Relaxed structures: P212121 Rb2S5(001) on C2/m HgCdO2(100)

1 cell of Rb2S5(001) on 2 of HgCdO2(100), with [100] along [001]; the film is strained by +1.6% and −1.4% in the plane and +0.1% along its normal. The learned potential PET-MAD placed the film on the substrate, for up to three pairs of terminations. DFT then relaxed up to 6 Å on each side of the interface, with the rest of the substrate held and the rest of the film rigid, and the same atoms of each slab alone.

The interface (16 Cd, 16 Hg, 32 O, 12 Rb and 30 S atoms), relaxed in r2SCAN+rVV10:
106
Lattice="0 6.4658 0 -6.9265 0 0 0 0 61.44" pbc="T T F"
O -5.194 3.6 6.814
O -1.731 3.6 6.814
Hg -5.194 5.488 7.338
Hg -1.73 5.488 7.338
Cd -3.464 2.368 7.446
Cd 0 2.368 7.446
O -5.196 0.922 7.889
O -1.732 0.922 7.889
O -6.926 2.713 9.691
O -3.463 2.713 9.691
Cd -5.196 1.331 10.225
Cd -1.732 1.331 10.225
Hg -3.463 4.574 10.303
Hg 0 4.574 10.303
O -3.465 6.443 10.896
O -0.002 6.443 10.896
O -5.195 1.889 12.465
O -1.732 1.889 12.465
Cd -3.463 0.526 13.151
Cd 0 0.526 13.151
Hg -5.195 3.759 13.151
Hg -1.732 3.759 13.151
O -5.195 5.628 13.837
O -1.732 5.628 13.837
O -3.463 1.137 15.379
O 0 1.137 15.379
Hg -3.463 3.007 16.065
Hg 0 3.007 16.065
Cd -5.195 6.24 16.065
Cd -1.732 6.24 16.065
O -3.463 4.877 16.75
O 0 4.877 16.75
O -5.195 0.385 18.293
O -1.732 0.385 18.293
Hg -5.195 2.255 18.979
Hg -1.732 2.255 18.979
Cd -3.463 5.488 18.979
Cd 0 5.488 18.979
O -5.195 4.125 19.664
O -1.732 4.125 19.664
O -3.463 6.099 21.207
O 0 6.099 21.207
Hg -3.463 1.503 21.893
Hg 0 1.503 21.893
Cd -5.195 4.736 21.893
Cd -1.732 4.736 21.893
O -3.463 3.373 22.578
O 0 3.373 22.578
O -1.734 5.244 24.149
O -5.191 5.329 24.135
Hg -1.734 0.662 24.694
Hg -5.189 0.715 24.826
Cd -6.883 3.935 24.812
Cd -3.505 3.937 24.812
O -1.733 2.551 25.235
O -5.189 2.558 25.524
O -6.923 4.409 27.105
O -3.477 4.381 27.136
Cd -1.734 2.967 27.407
Hg -0.07 6.325 27.637
Hg -3.394 6.277 27.724
Cd -5.179 2.977 27.842
O -3.337 1.688 28.312
O -0.099 1.739 28.281
S -5.662 6.374 30.403
Rb -1.6 2.594 30.646
S -5.016 3.128 30.689
S -4.277 4.981 31.1
S -0.516 6.058 31.421
S -0.511 0.645 33.188
Rb -3.955 0.836 33.41
Rb -6.254 4 33.819
S -2.793 3.861 34.076
S -2.463 2.776 35.79
S -5.644 1.743 36.295
S -5.087 6.235 36.345
Rb -1.623 5.988 36.494
S -4.101 2.912 37.068
S -0.708 3.624 39.003
Rb -5.071 0.497 39.528
S -1.62 0.372 39.662
S -2.199 4.882 39.769
S -5.944 3.683 40.211
S -6.196 2.629 41.944
Rb -2.777 2.527 42.144
Rb -0.425 5.741 42.629
S -3.874 5.906 42.852
S -4.231 0.527 44.549
S -1.047 1.56 45.048
S -1.591 3.538 45.101
Rb -5.052 3.784 45.255
S -2.586 0.405 45.832
S -5.984 6.154 47.754
Rb -1.606 2.818 48.29
S -5.058 2.938 48.417
S -4.49 4.897 48.523
S -0.739 6.095 48.974
S -0.473 0.683 50.712
Rb -3.945 0.776 50.912
Rb -6.246 4 51.401
S -2.772 3.929 51.559
S -2.34 2.798 53.204
S -5.513 1.706 53.843
Rb -1.723 6.048 54.034
S -5.15 6.168 53.972
S -3.92 2.799 54.591

The strained slab of P212121 Rb2S5(001) alone (12 Rb and 30 S atoms), relaxed in r2SCAN+rVV10:
42
Lattice="0 6.4658 0 -6.9265 0 0 0 0 38.4" pbc="T T F"
S -6.064 6.08 7.026
Rb -1.548 2.807 7.567
S -5.034 2.905 7.627
S -4.572 4.891 7.813
S -0.801 6.054 8.302
S -0.476 0.67 10.013
Rb -3.93 0.775 10.176
Rb -6.236 4.013 10.66
S -2.775 3.856 10.876
S -2.47 2.768 12.59
S -5.652 1.736 13.095
S -5.094 6.228 13.145
Rb -1.63 5.981 13.294
S -4.109 2.904 13.868
S -0.715 3.617 15.803
Rb -5.078 0.49 16.328
S -1.627 0.365 16.462
S -2.207 4.875 16.569
S -5.951 3.676 17.011
S -6.203 2.622 18.744
Rb -2.785 2.52 18.944
Rb -0.433 5.734 19.429
S -3.882 5.899 19.652
S -4.239 0.52 21.349
S -1.055 1.553 21.848
S -1.598 3.531 21.901
Rb -5.059 3.777 22.055
S -2.594 0.398 22.632
S -5.992 6.147 24.554
Rb -1.613 2.81 25.09
S -5.065 2.93 25.217
S -4.498 4.889 25.323
S -0.747 6.088 25.774
S -0.48 0.676 27.512
Rb -3.952 0.769 27.712
Rb -6.253 3.993 28.201
S -2.779 3.922 28.359
S -2.347 2.791 30.004
S -5.521 1.699 30.643
Rb -1.73 6.041 30.834
S -5.158 6.161 30.772
S -3.928 2.791 31.391
